Relaxed structures from a DFT study of these cases:
- a 2-atom Mo cluster on monolayer MoSe2
- a single Mo adatom on monolayer MoSe2
- a 3-atom Mo cluster on monolayer MoSe2
- a 4-atom Mo cluster on monolayer MoSe2
- a 5-atom Mo cluster on monolayer MoSe2
- a 6-atom Mo cluster on monolayer MoSe2

They can include metastable forms and reference structures, such as a clean host or a free molecule. Learned potentials proposed many of the starting structures, and made any amorphous part.

A slab (Mo17Se32, net moment 6 μB), relaxed in r2SCAN+rVV10:
49
Lattice="13.2152 0 0 6.6076 11.4447 0 0 0 21.8" pbc="T T F"
Se 1.652 0.962 2.007
Se 4.954 0.953 1.989
Se 8.26 0.954 1.986
Se 11.566 0.953 1.989
Se 3.301 3.817 2.014
Se 6.607 3.817 1.989
Se 9.912 3.817 1.989
Se 13.219 3.817 2.014
Se 4.949 6.673 2.006
Se 8.26 6.675 2.002
Se 11.57 6.672 2.007
Se 14.868 6.672 2.014
Se 6.607 9.538 2.002
Se 9.912 9.538 2.001
Se 13.214 9.536 1.989
Se 16.521 9.536 1.989
Mo 6.607 -0.001 3.643
Mo 9.912 0 3.644
Mo 4.967 2.853 3.643
Mo 8.26 2.862 3.644
Mo 11.551 2.854 3.642
Mo 14.866 8.597 3.643
Mo 3.306 0.002 3.657
Mo 13.212 0.003 3.657
Mo 1.652 2.862 3.675
Mo 3.303 5.722 3.675
Mo 6.606 5.719 3.656
Mo 9.912 5.718 3.657
Mo 13.216 5.722 3.675
Mo 8.259 8.583 3.656
Mo 11.566 8.585 3.657
Mo 18.167 8.584 3.657
Se 1.652 0.945 5.322
Se 4.965 0.948 5.309
Se 8.259 0.954 5.297
Se 11.555 0.951 5.308
Se 3.311 3.81 5.341
Se 6.615 3.809 5.307
Se 9.905 3.809 5.308
Se 13.208 3.811 5.341
Se 4.964 6.681 5.322
Se 8.259 6.675 5.311
Se 11.556 6.681 5.322
Se 14.867 6.685 5.341
Se 6.606 9.538 5.311
Se 9.913 9.538 5.311
Se 13.215 9.548 5.309
Se 16.518 9.547 5.307
Mo 14.868 4.768 7.419

A slab (Mo17Se32, net moment 6 μB), relaxed in r2SCAN+rVV10:
49
Lattice="13.2152 0 0 6.6076 11.4447 0 0 0 21.8" pbc="T T F"
Se 1.661 0.947 2.025
Se 4.945 0.949 2.025
Se 8.257 0.947 1.992
Se 11.567 0.948 1.993
Se 3.305 3.814 1.994
Se 6.6 3.815 1.992
Se 9.912 3.815 1.991
Se 13.221 3.816 1.994
Se 4.957 6.676 1.987
Se 8.256 6.682 1.993
Se 11.568 6.682 1.995
Se 14.865 6.675 1.989
Se 6.607 9.537 1.994
Se 9.911 9.548 2.025
Se 13.215 9.537 1.994
Se 16.519 9.539 1.988
Mo 8.257 2.86 3.646
Mo 11.565 2.86 3.648
Mo 6.606 5.723 3.649
Mo 9.911 5.725 3.647
Mo 16.519 5.727 3.645
Mo 14.871 8.582 3.646
Mo 18.166 8.581 3.646
Mo 16.519 11.443 3.649
Mo 3.304 0 3.695
Mo 4.953 2.874 3.659
Mo 14.871 2.874 3.657
Mo 13.217 5.723 3.652
Mo 8.246 8.58 3.658
Mo 11.576 8.58 3.659
Mo 13.225 11.436 3.658
Mo 19.813 11.435 3.659
Se 8.27 0.958 5.31
Se 11.552 0.957 5.311
Se 3.303 3.833 5.318
Se 6.618 3.822 5.31
Se 9.91 3.815 5.302
Se 13.208 3.82 5.31
Se 4.952 6.677 5.305
Se 8.257 6.665 5.31
Se 11.564 6.666 5.311
Se 14.873 6.679 5.305
Se 6.592 9.528 5.319
Se 13.231 9.529 5.319
Se 16.519 9.534 5.305
Se 1.611 0.978 5.351
Se 4.997 0.977 5.352
Se 9.91 9.49 5.352
Mo 3.305 0.001 7.226

A slab (Mo17Se32, net moment 6 μB), relaxed in PBEsol:
49
Lattice="13.0708 0 0 6.5354 11.3196 0 0 0 21.5617" pbc="T T F"
Se 8.16 0.94 1.943
Se 11.445 0.94 1.942
Se 3.267 3.773 1.946
Se 6.528 3.768 1.942
Se 9.803 3.773 1.943
Se 13.079 3.767 1.942
Se 4.899 6.604 1.935
Se 8.17 6.612 1.943
Se 11.435 6.613 1.942
Se 14.708 6.605 1.935
Se 6.537 9.434 1.946
Se 13.07 9.434 1.946
Se 16.338 9.43 1.935
Se 1.658 0.93 1.992
Se 4.877 0.928 1.992
Se 9.803 9.461 1.992
Mo 4.897 2.843 3.618
Mo 8.166 2.828 3.606
Mo 11.44 2.828 3.605
Mo 14.709 2.843 3.619
Mo 6.533 5.661 3.599
Mo 9.803 5.663 3.606
Mo 13.073 5.661 3.598
Mo 16.339 5.665 3.603
Mo 8.156 8.487 3.619
Mo 11.451 8.487 3.619
Mo 14.71 8.487 3.603
Mo 17.968 8.487 3.602
Mo 13.08 11.309 3.619
Mo 16.338 11.317 3.599
Mo 19.597 11.309 3.618
Mo 3.267 0 3.685
Se 8.188 0.945 5.272
Se 11.419 0.945 5.272
Se 1.558 0.987 5.341
Se 4.977 0.987 5.341
Se 3.269 3.792 5.286
Se 6.546 3.788 5.272
Se 9.803 3.773 5.267
Se 13.059 3.789 5.272
Se 4.901 6.604 5.266
Se 8.162 6.586 5.272
Se 11.445 6.586 5.272
Se 14.705 6.603 5.266
Se 9.803 9.346 5.341
Se 6.519 9.424 5.286
Se 13.087 9.423 5.286
Se 16.339 9.432 5.266
Mo 3.267 0 6.95

A slab (Mo17Se32, net moment 6 μB), relaxed in rev-vdW-DF2:
49
Lattice="13.2148 0 0 6.6074 11.4444 0 0 0 21.7994" pbc="T T F"
Se 1.672 0.942 2.017
Se 4.936 0.943 2.018
Se 8.254 0.95 1.976
Se 11.568 0.95 1.975
Se 3.304 3.814 1.976
Se 6.601 3.812 1.976
Se 9.911 3.815 1.977
Se 13.221 3.812 1.975
Se 4.956 6.676 1.968
Se 8.258 6.682 1.975
Se 11.564 6.682 1.975
Se 14.866 6.676 1.968
Se 6.608 9.537 1.976
Se 13.214 9.537 1.976
Se 16.519 9.537 1.968
Se 9.911 9.56 2.017
Mo 8.256 2.859 3.649
Mo 11.566 2.859 3.648
Mo 6.606 5.723 3.645
Mo 9.911 5.726 3.648
Mo 13.217 5.723 3.644
Mo 16.518 5.727 3.642
Mo 14.871 8.581 3.642
Mo 18.166 8.581 3.643
Mo 16.519 11.442 3.645
Mo 3.304 0 3.714
Mo 4.951 2.876 3.657
Mo 14.871 2.876 3.656
Mo 8.245 8.58 3.657
Mo 11.578 8.579 3.656
Mo 13.225 11.433 3.657
Mo 19.812 11.434 3.657
Se 8.273 0.955 5.324
Se 11.549 0.955 5.324
Se 3.303 3.834 5.333
Se 6.615 3.826 5.324
Se 9.912 3.815 5.318
Se 13.207 3.826 5.324
Se 4.952 6.678 5.316
Se 8.254 6.663 5.324
Se 11.569 6.663 5.324
Se 14.87 6.678 5.316
Se 6.591 9.528 5.333
Se 13.231 9.527 5.333
Se 16.518 9.533 5.316
Se 1.589 0.99 5.383
Se 5.019 0.99 5.384
Se 9.911 9.464 5.383
Mo 3.303 0 7.094

A slab (Mo18Se32), relaxed in r2SCAN+rVV10:
50
Lattice="13.2152 0 0 6.6076 11.4447 0 0 0 21.8" pbc="T T F"
Se 1.657 0.958 2.008
Se 4.952 0.958 2.009
Se 8.261 0.956 1.99
Se 11.562 0.956 1.989
Se 3.305 3.812 2.006
Se 6.603 3.811 2.008
Se 9.912 3.814 2.006
Se 13.221 3.811 2.009
Se 4.961 6.677 1.99
Se 8.259 6.675 2.006
Se 11.563 6.674 2.005
Se 14.862 6.677 1.989
Se 6.61 9.534 1.989
Se 9.912 9.539 2.005
Se 13.214 9.533 1.988
Se 16.52 9.537 1.987
Mo 9.912 -0.001 3.646
Mo 16.517 5.74 3.64
Mo 4.956 8.584 3.646
Mo 14.867 8.585 3.644
Mo 13.226 11.433 3.638
Mo 19.811 11.436 3.638
Mo 1.656 2.864 3.675
Mo 4.951 2.864 3.675
Mo 8.257 2.855 3.659
Mo 11.565 2.854 3.66
Mo 6.603 5.721 3.66
Mo 9.911 5.722 3.662
Mo 13.218 5.723 3.659
Mo 8.256 8.587 3.659
Mo 11.567 8.586 3.658
Mo 9.911 11.439 3.665
Se 8.264 0.943 5.308
Se 11.559 0.944 5.31
Se 1.65 0.952 5.327
Se 4.959 0.951 5.327
Se 3.304 3.839 5.317
Se 6.616 3.819 5.329
Se 9.911 3.81 5.314
Se 13.207 3.82 5.329
Se 4.953 6.686 5.31
Se 8.257 6.676 5.314
Se 11.566 6.677 5.315
Se 14.866 6.689 5.313
Se 6.599 9.538 5.31
Se 9.912 9.528 5.329
Se 13.225 9.533 5.312
Se 16.519 9.537 5.3
Mo 3.308 1.145 7.568
Mo 3.31 3.134 7.942

A slab (Mo18Se32), relaxed in r2SCAN+rVV10:
50
Lattice="13.2152 0 0 6.6076 11.4447 0 0 0 21.8" pbc="T T F"
Se 1.653 0.956 1.995
Se 4.955 0.956 1.992
Se 8.256 0.957 1.995
Se 11.564 0.96 2.004
Se 3.299 3.81 2.002
Se 6.613 3.81 2.003
Se 9.916 3.811 2.013
Se 13.21 3.811 2.012
Se 4.956 6.672 2.001
Se 8.262 6.675 1.999
Se 11.563 6.678 1.995
Se 14.867 6.674 1.996
Se 6.611 9.538 1.996
Se 9.911 9.536 1.991
Se 13.214 9.537 1.99
Se 16.517 9.537 1.994
Mo 11.563 8.589 3.648
Mo 9.915 11.442 3.647
Mo 13.21 11.441 3.647
Mo 16.51 11.443 3.648
Mo 1.655 2.855 3.662
Mo 4.956 2.858 3.656
Mo 8.257 2.853 3.663
Mo 11.564 2.858 3.676
Mo 3.301 5.719 3.657
Mo 6.611 5.719 3.658
Mo 9.914 5.732 3.658
Mo 13.214 5.733 3.656
Mo 4.955 8.584 3.654
Mo 8.262 8.583 3.654
Mo 14.864 8.583 3.651
Mo 6.616 11.443 3.65
Se 1.663 0.945 5.322
Se 4.955 0.948 5.309
Se 8.248 0.942 5.321
Se 11.562 0.939 5.31
Se 3.31 3.814 5.318
Se 6.601 3.813 5.319
Se 9.903 3.837 5.338
Se 13.225 3.838 5.337
Se 4.955 6.676 5.311
Se 8.257 6.681 5.316
Se 11.564 6.689 5.321
Se 14.871 6.683 5.315
Se 6.608 9.533 5.312
Se 9.916 9.541 5.308
Se 13.213 9.539 5.308
Se 16.516 9.533 5.31
Mo 11.575 3.558 7.577
Mo 11.573 1.568 7.949

A slab (Mo18Se32), relaxed in r2SCAN+rVV10:
50
Lattice="13.2152 0 0 6.6076 11.4447 0 0 0 21.8" pbc="T T F"
Se 1.653 0.952 1.993
Se 4.955 0.953 1.994
Se 8.258 0.958 1.999
Se 11.565 0.959 1.997
Se 3.304 3.816 1.993
Se 6.608 3.816 1.996
Se 9.913 3.819 2.01
Se 13.217 3.815 1.997
Se 4.96 6.672 1.999
Se 8.263 6.675 2.01
Se 11.56 6.673 2.008
Se 14.863 6.672 1.999
Se 6.612 9.536 1.997
Se 9.912 9.541 1.997
Se 13.211 9.537 1.998
Se 16.52 9.538 1.999
Mo 1.655 2.858 3.65
Mo 4.953 2.86 3.65
Mo 0.001 0 3.651
Mo 3.303 0.004 3.653
Mo 6.605 0.001 3.653
Mo 9.911 0.003 3.654
Mo 8.247 2.863 3.657
Mo 11.577 2.862 3.658
Mo 3.303 5.72 3.652
Mo 6.603 5.711 3.658
Mo 9.911 5.722 3.665
Mo 13.218 5.71 3.658
Mo 4.958 8.582 3.654
Mo 8.267 8.595 3.657
Mo 11.554 8.592 3.656
Mo 14.864 8.582 3.653
Se 8.257 0.949 5.311
Se 11.567 0.946 5.312
Se 1.651 0.955 5.311
Se 4.954 0.957 5.31
Se 3.304 3.812 5.308
Se 6.596 3.808 5.321
Se 9.912 3.795 5.335
Se 13.229 3.807 5.321
Se 4.95 6.677 5.311
Se 8.243 6.687 5.335
Se 11.579 6.687 5.336
Se 14.873 6.676 5.311
Se 6.604 9.544 5.312
Se 13.217 9.541 5.31
Se 16.519 9.537 5.308
Se 9.911 9.55 5.321
Mo 9.912 5.722 7.341
Mo 9.915 5.718 9.363

A slab (Mo18Se32), relaxed in r2SCAN+rVV10:
50
Lattice="13.2152 0 0 6.6076 11.4447 0 0 0 21.8" pbc="T T F"
Se 1.653 0.958 1.998
Se 4.956 0.955 1.994
Se 8.259 0.954 1.993
Se 11.563 0.958 1.998
Se 3.307 3.813 1.995
Se 6.607 3.814 1.993
Se 9.909 3.813 1.994
Se 13.214 3.819 2.009
Se 4.953 6.674 1.998
Se 8.263 6.673 1.997
Se 11.567 6.674 2.008
Se 14.863 6.674 2.009
Se 6.607 9.537 1.999
Se 9.916 9.536 1.998
Se 13.216 9.54 1.994
Se 16.516 9.535 1.998
Mo 3.305 0.001 3.652
Mo 6.608 0.003 3.651
Mo 9.91 0.001 3.652
Mo 13.215 0.003 3.655
Mo 1.666 2.864 3.655
Mo 4.958 2.859 3.653
Mo 8.256 2.859 3.651
Mo 11.549 2.864 3.657
Mo 3.308 5.709 3.656
Mo 6.608 5.72 3.651
Mo 9.906 5.708 3.656
Mo 13.215 5.722 3.666
Mo 8.262 8.582 3.654
Mo 11.573 8.595 3.656
Mo 14.858 8.594 3.657
Mo 18.168 8.582 3.656
Se 11.559 0.949 5.311
Se 1.656 0.95 5.311
Se 4.958 0.954 5.31
Se 8.258 0.955 5.31
Se 3.314 3.809 5.322
Se 6.609 3.813 5.31
Se 9.899 3.808 5.323
Se 13.216 3.794 5.335
Se 4.961 6.674 5.311
Se 8.254 6.675 5.311
Se 11.544 6.687 5.333
Se 14.885 6.686 5.336
Se 6.609 9.537 5.31
Se 9.91 9.542 5.311
Se 16.52 9.543 5.312
Se 13.215 9.551 5.322
Mo 13.201 5.729 7.333
Mo 13.155 5.742 9.352

A slab (Mo18Se32), relaxed in r2SCAN+rVV10:
50
Lattice="13.2152 0 0 6.6076 11.4447 0 0 0 21.8" pbc="T T F"
Se 1.653 0.968 1.874
Se 4.993 1.002 1.887
Se 8.259 0.971 1.934
Se 11.527 1.002 1.887
Se 6.61 3.842 1.943
Se 9.91 3.842 1.943
Se 14.867 6.679 1.95
Se 6.6 9.512 1.898
Se 9.92 9.512 1.898
Se 13.219 9.539 1.947
Se 16.515 9.539 1.947
Se 3.27 3.794 1.994
Se 13.249 3.794 1.994
Se 4.933 6.675 1.967
Se 8.26 6.678 1.953
Se 11.587 6.676 1.968
Mo 3.316 0.016 3.489
Mo 13.204 0.016 3.489
Mo 6.603 0.016 3.583
Mo 9.916 0.016 3.583
Mo 1.653 2.746 3.648
Mo 4.976 2.851 3.604
Mo 8.26 2.876 3.595
Mo 11.544 2.851 3.604
Mo 6.603 5.734 3.612
Mo 9.917 5.734 3.613
Mo 13.26 5.733 3.622
Mo 16.475 5.734 3.621
Mo 8.26 8.608 3.58
Mo 11.563 8.608 3.6
Mo 14.867 8.583 3.616
Mo 18.171 8.608 3.599
Se 4.898 0.957 5.232
Se 8.26 0.962 5.248
Se 11.622 0.957 5.231
Se 3.324 3.762 5.29
Se 6.62 3.821 5.26
Se 9.899 3.821 5.261
Se 13.196 3.76 5.291
Se 4.945 6.699 5.259
Se 8.26 6.707 5.255
Se 11.574 6.698 5.26
Se 14.868 6.688 5.31
Se 6.645 9.61 5.251
Se 9.873 9.611 5.253
Se 13.213 9.563 5.256
Se 16.522 9.563 5.255
Mo 1.651 0.449 5.564
Mo 1.653 2.386 6.619
Se 1.637 0.588 8.18

A slab (Mo18Se32), relaxed in PBEsol:
50
Lattice="13.0708 0 0 6.5354 11.3196 0 0 0 21.5617" pbc="T T F"
Se 8.171 0.944 1.947
Se 11.435 0.944 1.946
Se 4.909 6.605 1.946
Se 14.698 6.605 1.945
Se 6.535 9.433 1.946
Se 9.803 9.425 1.949
Se 13.071 9.433 1.946
Se 16.339 9.433 1.947
Se 1.636 0.947 1.954
Se 4.899 0.947 1.954
Se 3.268 3.774 1.955
Se 6.534 3.77 1.959
Se 9.803 3.771 1.961
Se 13.072 3.77 1.959
Se 8.168 6.599 1.96
Se 11.438 6.599 1.96
Mo 9.803 0 3.611
Mo 1.637 2.831 3.628
Mo 4.898 2.831 3.629
Mo 8.167 2.821 3.621
Mo 11.439 2.821 3.621
Mo 6.531 5.657 3.622
Mo 9.803 5.657 3.623
Mo 13.076 5.657 3.622
Mo 16.338 5.681 3.603
Mo 4.903 8.49 3.609
Mo 8.166 8.492 3.617
Mo 11.441 8.492 3.617
Mo 14.703 8.49 3.609
Mo 9.803 11.308 3.61
Mo 13.079 11.317 3.602
Mo 19.597 11.317 3.602
Se 1.658 0.948 5.292
Se 4.878 0.948 5.292
Se 8.173 0.934 5.281
Se 11.434 0.934 5.282
Se 3.268 3.798 5.267
Se 6.54 3.774 5.298
Se 9.803 3.766 5.282
Se 13.066 3.774 5.297
Se 4.902 6.614 5.283
Se 8.166 6.604 5.282
Se 11.44 6.604 5.281
Se 14.705 6.613 5.283
Se 6.529 9.436 5.278
Se 9.803 9.426 5.288
Se 13.078 9.435 5.278
Se 16.338 9.433 5.27
Mo 3.269 1.27 7.482
Mo 3.269 3.194 7.791

A slab (Mo18Se32), relaxed in rev-vdW-DF2:
50
Lattice="13.2148 0 0 6.6074 11.4444 0 0 0 21.7994" pbc="T T F"
Se 1.654 0.957 1.987
Se 4.953 0.957 1.987
Se 8.261 0.955 1.976
Se 11.561 0.955 1.976
Se 3.304 3.815 1.989
Se 6.605 3.811 1.991
Se 9.911 3.812 1.992
Se 13.217 3.811 1.99
Se 4.963 6.679 1.974
Se 8.258 6.671 1.99
Se 11.564 6.671 1.99
Se 14.859 6.679 1.974
Se 6.608 9.537 1.976
Se 9.911 9.53 1.981
Se 13.214 9.537 1.976
Se 16.519 9.538 1.977
Mo 16.519 5.747 3.641
Mo 4.957 8.584 3.648
Mo 14.865 8.584 3.648
Mo 13.225 11.441 3.641
Mo 19.813 11.441 3.641
Mo 9.911 0 3.651
Mo 1.654 2.861 3.67
Mo 4.954 2.861 3.67
Mo 8.257 2.852 3.66
Mo 11.565 2.852 3.66
Mo 6.602 5.72 3.661
Mo 9.911 5.72 3.663
Mo 13.22 5.72 3.661
Mo 8.256 8.585 3.657
Mo 11.566 8.585 3.657
Mo 9.911 11.434 3.653
Se 8.262 0.945 5.332
Se 11.56 0.945 5.331
Se 1.672 0.955 5.343
Se 4.935 0.955 5.343
Se 3.304 3.843 5.313
Se 6.613 3.816 5.346
Se 9.911 3.808 5.331
Se 13.209 3.817 5.346
Se 4.955 6.687 5.332
Se 8.256 6.676 5.331
Se 11.566 6.676 5.331
Se 14.867 6.687 5.331
Se 6.601 9.539 5.327
Se 9.911 9.528 5.336
Se 13.221 9.539 5.326
Se 16.518 9.537 5.319
Mo 3.305 1.301 7.607
Mo 3.305 3.233 7.896

A slab (Mo18Se32), relaxed in PBEsol:
50
Lattice="13.0708 0 0 6.5354 11.3196 0 0 0 21.5617" pbc="T T F"
Se 4.902 0.944 1.947
Se 8.169 0.944 1.946
Se 3.27 3.772 1.95
Se 6.535 3.772 1.947
Se 9.802 3.772 1.95
Se 13.071 9.434 1.95
Se 1.635 0.947 1.952
Se 11.436 0.948 1.952
Se 13.07 3.778 1.961
Se 4.898 6.6 1.952
Se 8.172 6.6 1.952
Se 11.441 6.601 1.961
Se 14.7 6.601 1.961
Se 6.535 9.433 1.953
Se 9.808 9.432 1.952
Se 16.334 9.431 1.952
Mo 3.27 0.002 3.612
Mo 6.535 0.003 3.611
Mo 9.8 0.001 3.612
Mo 13.071 0.003 3.614
Mo 1.645 2.833 3.616
Mo 4.904 2.828 3.612
Mo 8.166 2.828 3.611
Mo 11.426 2.833 3.617
Mo 3.27 5.649 3.616
Mo 9.801 5.648 3.617
Mo 6.535 5.657 3.612
Mo 13.071 5.66 3.624
Mo 8.172 8.488 3.614
Mo 11.446 8.498 3.617
Mo 14.696 8.497 3.617
Mo 17.969 8.488 3.615
Se 1.638 0.94 5.277
Se 4.904 0.944 5.277
Se 8.167 0.945 5.276
Se 11.433 0.939 5.278
Se 3.277 3.767 5.289
Se 6.536 3.771 5.277
Se 9.792 3.767 5.289
Se 13.071 3.758 5.302
Se 4.907 6.601 5.277
Se 8.164 6.601 5.277
Se 11.423 6.611 5.301
Se 14.718 6.611 5.302
Se 6.536 9.433 5.276
Se 9.802 9.438 5.277
Se 13.071 9.445 5.289
Se 16.34 9.439 5.278
Mo 13.064 5.662 7.29
Mo 13.029 5.672 9.228

A slab (Mo18Se32), relaxed in rev-vdW-DF2:
50
Lattice="13.2148 0 0 6.6074 11.4444 0 0 0 21.7994" pbc="T T F"
Se 1.653 0.956 1.983
Se 4.956 0.954 1.978
Se 8.259 0.954 1.979
Se 11.562 0.957 1.984
Se 3.307 3.814 1.98
Se 6.607 3.814 1.979
Se 9.909 3.813 1.979
Se 13.214 3.818 1.989
Se 4.953 6.674 1.983
Se 8.261 6.673 1.983
Se 11.565 6.675 1.989
Se 14.864 6.674 1.989
Se 6.607 9.537 1.986
Se 9.914 9.536 1.983
Se 13.215 9.54 1.98
Se 16.515 9.536 1.984
Mo 3.306 0.002 3.653
Mo 6.607 0.003 3.652
Mo 9.909 0.001 3.654
Mo 13.215 0.004 3.656
Mo 1.663 2.864 3.654
Mo 4.958 2.859 3.652
Mo 8.257 2.86 3.653
Mo 11.551 2.865 3.656
Mo 3.307 5.712 3.656
Mo 6.607 5.72 3.654
Mo 9.909 5.71 3.655
Mo 13.215 5.722 3.659
Mo 8.263 8.582 3.656
Mo 11.571 8.591 3.655
Mo 14.859 8.591 3.656
Mo 18.167 8.582 3.656
Se 1.656 0.952 5.328
Se 4.958 0.955 5.327
Se 8.257 0.955 5.327
Se 11.559 0.951 5.328
Se 3.313 3.809 5.337
Se 6.607 3.813 5.327
Se 9.902 3.809 5.338
Se 13.214 3.802 5.345
Se 4.959 6.674 5.329
Se 8.256 6.674 5.328
Se 11.551 6.682 5.344
Se 14.876 6.681 5.348
Se 6.608 9.537 5.326
Se 9.911 9.541 5.328
Se 13.215 9.548 5.337
Se 16.518 9.541 5.329
Mo 13.181 5.709 7.414
Mo 13 5.639 9.346

A slab (Mo19Se32, net moment 2 μB), relaxed in r2SCAN+rVV10:
51
Lattice="13.2152 0 0 6.6076 11.4447 0 0 0 21.8" pbc="T T F"
Se 1.649 0.946 1.979
Se 4.957 0.948 1.973
Se 8.265 0.968 1.994
Se 11.565 0.962 1.996
Se 3.301 3.809 1.968
Se 6.608 3.8 1.977
Se 13.207 3.805 1.975
Se 4.954 6.685 1.965
Se 11.548 6.673 2.043
Se 14.867 6.686 1.969
Se 6.62 9.528 1.993
Se 9.917 9.524 2.011
Se 13.216 9.539 1.988
Se 16.526 9.544 1.994
Se 9.909 3.854 2.061
Se 8.285 6.653 2.064
Mo 3.309 0.015 3.634
Mo 6.609 0.005 3.641
Mo 4.952 2.855 3.633
Mo 14.864 2.859 3.631
Mo 6.555 5.689 3.632
Mo 13.246 5.702 3.63
Mo 16.517 5.725 3.619
Mo 4.961 8.579 3.647
Mo 14.869 8.585 3.644
Mo 6.611 11.44 3.646
Mo 9.914 0.006 3.652
Mo 8.23 2.864 3.664
Mo 11.586 2.861 3.661
Mo 9.935 5.736 3.738
Mo 8.251 8.588 3.673
Mo 11.583 8.599 3.668
Se 8.253 0.946 5.307
Se 11.576 0.943 5.307
Se 1.655 0.964 5.295
Se 4.954 0.961 5.298
Se 3.299 3.815 5.279
Se 6.573 3.805 5.313
Se 13.238 3.811 5.311
Se 4.92 6.667 5.298
Se 14.891 6.671 5.29
Se 9.91 9.55 5.319
Se 16.523 9.537 5.3
Se 6.597 9.55 5.322
Se 13.239 9.563 5.313
Se 9.913 3.735 5.377
Se 8.069 6.699 5.441
Se 11.715 6.719 5.405
Mo 9.94 5.841 6.832
Mo 10.477 8.206 7.523
Mo 8.57 7.508 7.913

A slab (Mo19Se32, net moment 2 μB), relaxed in r2SCAN+rVV10:
51
Lattice="13.2152 0 0 6.6076 11.4447 0 0 0 21.8" pbc="T T F"
Se 8.253 0.945 1.998
Se 11.561 0.948 1.997
Se 1.648 0.952 1.975
Se 4.968 0.958 1.985
Se 3.306 3.819 1.983
Se 6.606 3.817 1.987
Se 9.91 3.808 1.983
Se 13.21 3.814 1.977
Se 4.956 6.675 1.992
Se 8.248 6.677 1.989
Se 11.558 6.707 2.035
Se 14.872 6.684 1.985
Se 6.617 9.53 1.999
Se 9.935 9.524 2.034
Se 13.199 9.532 2.042
Se 16.513 9.533 2.002
Mo 3.31 0.038 3.635
Mo 4.956 2.864 3.645
Mo 8.256 2.86 3.644
Mo 11.565 2.864 3.647
Mo 14.865 2.861 3.632
Mo 9.876 5.712 3.636
Mo 13.246 5.713 3.639
Mo 16.517 5.724 3.646
Mo 6.613 11.443 3.65
Mo 6.598 0.015 3.668
Mo 6.601 5.715 3.65
Mo 4.957 8.579 3.651
Mo 8.258 8.556 3.661
Mo 11.576 8.598 3.714
Mo 14.873 8.568 3.666
Mo 16.516 11.442 3.655
Se 1.647 0.975 5.299
Se 4.946 0.972 5.318
Se 8.265 0.968 5.311
Se 11.568 0.954 5.303
Se 3.3 3.815 5.295
Se 6.602 3.81 5.305
Se 9.904 3.804 5.304
Se 13.229 3.803 5.298
Se 4.95 6.67 5.307
Se 8.264 6.663 5.338
Se 14.872 6.664 5.32
Se 6.599 9.537 5.31
Se 16.533 9.534 5.312
Se 11.577 6.571 5.357
Se 9.829 9.619 5.361
Se 13.285 9.575 5.394
Mo 11.453 8.523 6.908
Mo 9.971 6.717 7.631
Mo 9.929 8.46 8.761

A slab (Mo19Se32, net moment 2 μB), relaxed in r2SCAN+rVV10:
51
Lattice="13.2152 0 0 6.6076 11.4447 0 0 0 21.8" pbc="T T F"
Se 1.657 0.949 1.995
Se 11.552 0.949 1.992
Se 3.313 3.803 1.993
Se 6.595 3.822 1.978
Se 9.92 3.813 1.965
Se 13.218 3.807 1.993
Se 4.951 6.677 1.973
Se 8.255 6.681 1.969
Se 11.571 6.672 1.969
Se 14.867 6.677 1.988
Se 6.602 9.542 1.979
Se 9.906 9.549 1.974
Se 16.506 9.539 2.011
Se 13.22 9.553 2.041
Se 4.988 0.935 2.058
Se 8.228 0.945 2.063
Mo 13.21 -0.001 3.647
Mo 8.258 2.923 3.633
Mo 11.557 2.859 3.647
Mo 3.308 5.718 3.64
Mo 6.603 5.729 3.634
Mo 9.914 5.722 3.62
Mo 13.215 5.72 3.644
Mo 4.966 8.569 3.635
Mo 8.26 8.586 3.632
Mo 11.53 8.568 3.631
Mo 9.922 0.007 3.672
Mo 1.656 2.856 3.651
Mo 4.971 2.884 3.664
Mo 14.87 8.56 3.668
Mo 9.899 11.424 3.661
Mo 13.215 11.418 3.734
Se 1.638 0.949 5.308
Se 11.581 0.958 5.323
Se 3.3 3.825 5.309
Se 6.614 3.849 5.314
Se 13.213 3.812 5.301
Se 9.922 3.851 5.299
Se 14.877 6.643 5.314
Se 4.962 6.673 5.3
Se 8.262 6.679 5.28
Se 11.547 6.659 5.291
Se 6.614 9.528 5.295
Se 9.898 9.519 5.312
Se 16.53 9.532 5.318
Se 4.884 0.992 5.377
Se 8.379 1.106 5.439
Se 13.177 9.388 5.402
Mo 13.302 11.364 6.831
Mo 15.088 9.72 7.517
Mo 8.824 0.278 7.911

A slab (Mo19Se32, net moment 2 μB), relaxed in r2SCAN+rVV10:
51
Lattice="13.2152 0 0 6.6076 11.4447 0 0 0 21.8" pbc="T T F"
Se 1.656 0.962 1.998
Se 4.957 0.96 2
Se 8.261 0.954 1.991
Se 11.561 0.953 1.987
Se 3.301 3.829 2.039
Se 6.602 3.808 1.985
Se 9.909 3.81 1.983
Se 13.217 3.803 1.985
Se 4.926 6.667 2.033
Se 8.256 6.68 1.978
Se 11.564 6.68 1.976
Se 14.888 6.664 2.033
Se 6.613 9.543 1.982
Se 9.915 9.541 1.996
Se 13.226 9.533 1.998
Se 16.512 9.55 1.988
Mo 13.215 0.002 3.645
Mo 8.256 2.862 3.647
Mo 11.562 2.859 3.645
Mo 6.628 5.701 3.641
Mo 9.911 5.724 3.632
Mo 13.188 5.697 3.637
Mo 8.258 8.58 3.647
Mo 11.569 8.579 3.65
Mo 18.163 8.62 3.635
Mo 3.305 0.003 3.655
Mo 6.612 0 3.65
Mo 9.914 0.01 3.652
Mo 4.972 2.862 3.666
Mo 14.849 2.861 3.666
Mo 3.298 5.702 3.711
Mo 14.89 8.6 3.661
Se 1.643 0.943 5.311
Se 4.966 0.942 5.313
Se 8.261 0.962 5.308
Se 11.565 0.961 5.306
Se 6.62 3.816 5.321
Se 9.91 3.818 5.295
Se 13.195 3.813 5.319
Se 8.275 6.671 5.299
Se 11.545 6.67 5.3
Se 6.613 9.548 5.307
Se 9.913 9.533 5.303
Se 13.213 9.545 5.312
Se 16.532 9.541 5.338
Se 3.306 3.735 5.394
Se 5.048 6.72 5.358
Se 14.762 6.708 5.361
Mo 16.516 5.853 6.913
Mo 17.361 8.018 7.656
Mo 15.859 7.175 8.811
